Relaxed crystal structures

SmAgSe2 (P-421m), relaxed in r2SCAN+rVV10:
{"group": "P-42_1m", "cell": {"a": 6.836, "c": 4.336}, "sites": [["Ag", "2a", 0, 0, 0], ["Sm", "2c", 0, 0.5, 0.2115], ["Se", "4e", 0.203, 0.703, 0.7222]]}

YCuO2 (P63/mmc), relaxed in r2SCAN+rVV10:
{"group": "P6_3/mmc", "cell": {"a": 3.521, "c": 11.32}, "sites": [["Y", "2a", 0, 0, 0], ["Cu", "2c", "1/3", "2/3", 0.25], ["O", "4f", "1/3", "2/3", 0.0905]]}

YAgPo2 (P-421m), relaxed in r2SCAN+rVV10:
{"group": "P-42_1m", "cell": {"a": 7.231, "c": 4.787}, "sites": [["Ag", "2a", 0, 0, 0], ["Y", "2c", 0, 0.5, 0.1812], ["Po", "4e", 0.2038, 0.7038, 0.6996]]}
